Relaxed structures: Cs2TcBr6

The outermost plane of Br on both faces of a (110) film of Cs2TcBr6 was replaced by Cl or I. The film has 27 atoms in its cell. They relaxed, at the in-plane lattice that an earlier step gave it.

A (110) film of Cs2TcBr6, about 11 Å thick (on the ordered crystal's own axes), relaxed in PBEsol:
27
Lattice="7.4155 0 0 0 10.4871 0 0 0 23.9401" pbc="T T F"
Br 1.94 5.244 6.564
Br 5.476 5.244 6.564
Cs 0 2.741 8.346
Br 3.708 2.751 8.282
Tc 3.708 5.244 8.299
Cs 0 7.746 8.346
Br 3.708 7.736 8.282
Br 1.957 5.244 10.084
Br 5.459 5.244 10.084
Br 1.756 0 10.192
Br 5.66 0 10.192
Tc 0 0 11.97
Br 0 2.495 11.97
Cs 3.708 2.595 11.97
Cs 3.708 7.892 11.97
Br 0 7.992 11.97
Br 1.756 0 13.748
Br 5.66 0 13.748
Br 1.957 5.244 13.856
Br 5.459 5.244 13.856
Cs 0 2.741 15.594
Tc 3.708 5.244 15.641
Cs 0 7.746 15.594
Br 3.708 2.751 15.658
Br 3.708 7.736 15.658
Br 1.94 5.244 17.376
Br 5.476 5.244 17.376

A (110) film of Cs2TcBr6, about 11 Å thick (on the ordered crystal's own axes), with Cl for the outermost Br, relaxed in PBEsol:
27
Lattice="7.4155 0 0 0 10.4871 0 0 0 23.8132" pbc="T T F"
Cl 2.028 5.244 6.674
Cl 5.387 5.244 6.674
Cs 0 2.81 8.246
Br 3.708 2.752 8.244
Cs 0 7.677 8.246
Br 3.708 7.735 8.244
Tc 3.708 5.244 8.291
Br 1.748 0 10.122
Br 5.667 0 10.122
Br 1.959 5.244 10.067
Br 5.456 5.244 10.067
Tc 0 0 11.907
Br 0 2.494 11.907
Cs 3.708 2.564 11.907
Cs 3.708 7.923 11.907
Br 0 7.993 11.907
Br 1.748 0 13.691
Br 5.667 0 13.691
Br 1.959 5.244 13.746
Br 5.456 5.244 13.746
Tc 3.708 5.244 15.522
Cs 0 2.81 15.567
Br 3.708 2.752 15.569
Cs 0 7.677 15.567
Br 3.708 7.735 15.569
Cl 2.028 5.244 17.139
Cl 5.387 5.244 17.139

A (110) film of Cs2TcBr6, about 11 Å thick (on the ordered crystal's own axes), with I for the outermost Br, relaxed in PBEsol:
27
Lattice="7.4155 0 0 0 10.4871 0 0 0 23.8132" pbc="T T F"
I 1.84 5.244 6.229
I 5.575 5.244 6.229
Tc 3.708 5.244 8.128
Br 3.708 2.745 8.163
Br 3.708 7.742 8.163
Cs 0 2.645 8.334
Cs 0 7.842 8.334
Br 1.946 5.244 9.929
Br 5.47 5.244 9.929
Br 1.77 0 10.14
Br 5.646 0 10.14
Tc 0 0 11.907
Br 0 2.498 11.907
Cs 3.708 2.649 11.907
Cs 3.708 7.838 11.907
Br 0 7.99 11.907
Br 1.77 0 13.673
Br 5.646 0 13.673
Br 1.946 5.244 13.884
Br 5.47 5.244 13.884
Cs 0 2.645 15.479
Cs 0 7.842 15.479
Br 3.708 2.745 15.65
Tc 3.708 5.244 15.685
Br 3.708 7.742 15.65
I 1.84 5.244 17.584
I 5.575 5.244 17.584
